Relaxed structures from a DFT study of the reaction BH3(g) → BH2* + H* (dissociative adsorption) at the two atoms of one dimer (bare Si and bare Si) on otherwise Cl-covered Si(001)-2×1

They can include metastable forms and reference structures, such as a clean host or a free molecule. Learned potentials proposed many of the starting structures, and made any amorphous part.

A slab (BCl14H35Si112), relaxed in r2SCAN+rVV10 with the first 64 atoms held:
162
Lattice="15.3748 0 0 0 15.3748 0 0 0 25" pbc="T T F"
H 1.922 0.789 6
H 5.766 0.789 6
H 9.609 0.789 6
H 13.453 0.789 6
H 1.922 3.055 6
H 5.766 3.055 6
H 9.609 3.055 6
H 13.453 3.055 6
H 1.922 4.633 6
H 5.766 4.633 6
H 9.609 4.633 6
H 13.453 4.633 6
H 1.922 6.899 6
H 5.766 6.899 6
H 9.609 6.899 6
H 13.453 6.899 6
H 1.922 8.476 6
H 5.766 8.476 6
H 9.609 8.476 6
H 13.453 8.476 6
H 1.922 10.742 6
H 5.766 10.742 6
H 9.609 10.742 6
H 13.453 10.742 6
H 1.922 12.32 6
H 5.766 12.32 6
H 9.609 12.32 6
H 13.453 12.32 6
H 1.922 14.586 6
H 5.766 14.586 6
H 9.609 14.586 6
H 13.453 14.586 6
Si 1.922 1.922 6.968
Si 5.766 1.922 6.968
Si 9.609 1.922 6.968
Si 13.453 1.922 6.968
Si 1.922 5.766 6.968
Si 5.766 5.766 6.968
Si 9.609 5.766 6.968
Si 13.453 5.766 6.968
Si 1.922 9.609 6.968
Si 5.766 9.609 6.968
Si 9.609 9.609 6.968
Si 13.453 9.609 6.968
Si 1.922 13.453 6.968
Si 5.766 13.453 6.968
Si 9.609 13.453 6.968
Si 13.453 13.453 6.968
Si 0 1.922 8.327
Si 3.844 1.922 8.327
Si 7.687 1.922 8.327
Si 11.531 1.922 8.327
Si 0 5.766 8.327
Si 3.844 5.766 8.327
Si 7.687 5.766 8.327
Si 11.531 5.766 8.327
Si 0 9.609 8.327
Si 3.844 9.609 8.327
Si 7.687 9.609 8.327
Si 11.531 9.609 8.327
Si 0 13.453 8.327
Si 3.844 13.453 8.327
Si 7.687 13.453 8.327
Si 11.531 13.453 8.327
Si 3.875 0 9.684
Si 7.659 0 9.686
Si 11.559 0 9.686
Si 15.343 0 9.685
Si 3.877 3.844 9.686
Si 7.652 3.84 9.678
Si 11.566 3.84 9.677
Si 15.345 3.844 9.684
Si 3.878 7.687 9.687
Si 7.661 7.687 9.689
Si 11.552 7.687 9.689
Si 15.341 7.687 9.687
Si 3.877 11.53 9.686
Si 7.652 11.534 9.677
Si 11.566 11.534 9.677
Si 15.345 11.531 9.684
Si 9.61 3.83 10.94
Si 9.61 11.545 10.94
Si 1.922 0 10.964
Si 9.609 0 10.972
Si 1.923 3.843 10.963
Si 1.922 7.687 10.963
Si 9.606 7.687 10.985
Si 1.923 11.531 10.963
Si 5.766 0 11.119
Si 13.45 0 11.121
Si 5.769 3.847 11.123
Si 13.452 3.843 11.118
Si 5.77 7.687 11.126
Si 13.445 7.687 11.121
Si 5.769 11.528 11.123
Si 13.452 11.532 11.118
Si 1.922 1.922 12.286
Si 9.608 1.927 12.287
Si 9.597 5.732 12.273
Si 1.923 5.766 12.285
Si 1.923 9.609 12.285
Si 9.597 9.642 12.273
Si 9.608 13.448 12.287
Si 1.922 13.453 12.286
Si 5.766 1.922 12.516
Si 13.45 1.923 12.519
Si 5.779 5.766 12.528
Si 13.45 5.764 12.519
Si 5.779 9.609 12.528
Si 13.45 9.611 12.519
Si 5.766 13.452 12.516
Si 13.45 13.452 12.519
Si 0.092 1.921 13.767
Si 3.751 1.922 13.767
Si 7.779 1.923 13.77
Si 11.435 1.923 13.773
Si 11.423 5.719 13.758
Si 0.093 5.765 13.766
Si 3.753 5.766 13.766
Si 7.799 5.762 13.782
Si 0.093 9.61 13.766
Si 3.753 9.609 13.766
Si 7.799 9.612 13.782
Si 11.423 9.655 13.758
Si 0.092 13.453 13.767
Si 3.751 13.453 13.767
Si 7.779 13.451 13.769
Si 11.435 13.451 13.773
Si 10.677 7.688 14.768
Si 0.712 0 14.98
Si 3.131 0 14.981
Si 8.397 0 14.977
Si 10.815 0 14.98
Si 0.713 3.843 14.979
Si 3.131 3.845 14.979
Si 8.385 3.838 14.998
Si 10.802 3.829 15.005
Si 0.71 7.687 14.979
Si 3.133 7.687 14.981
Si 8.326 7.687 15.013
Si 0.713 11.531 14.979
Si 3.131 11.53 14.98
Si 8.385 11.536 14.998
Si 10.801 11.545 15.005
H 10.884 7.688 16.352
B 9.485 7.688 16.687
Cl 0.006 -0.001 16.915
Cl 3.834 0 16.916
Cl 7.695 -0.001 16.913
Cl 11.515 0 16.916
Cl 0.01 3.842 16.915
Cl 3.827 3.843 16.917
Cl 7.667 3.851 16.929
Cl 11.529 3.877 16.932
Cl 3.867 7.687 16.907
Cl 15.342 7.687 16.904
Cl 0.011 11.531 16.915
Cl 3.827 11.532 16.917
Cl 7.665 11.522 16.928
Cl 11.529 11.498 16.932
H 9.5 6.643 17.269
H 9.499 8.732 17.268
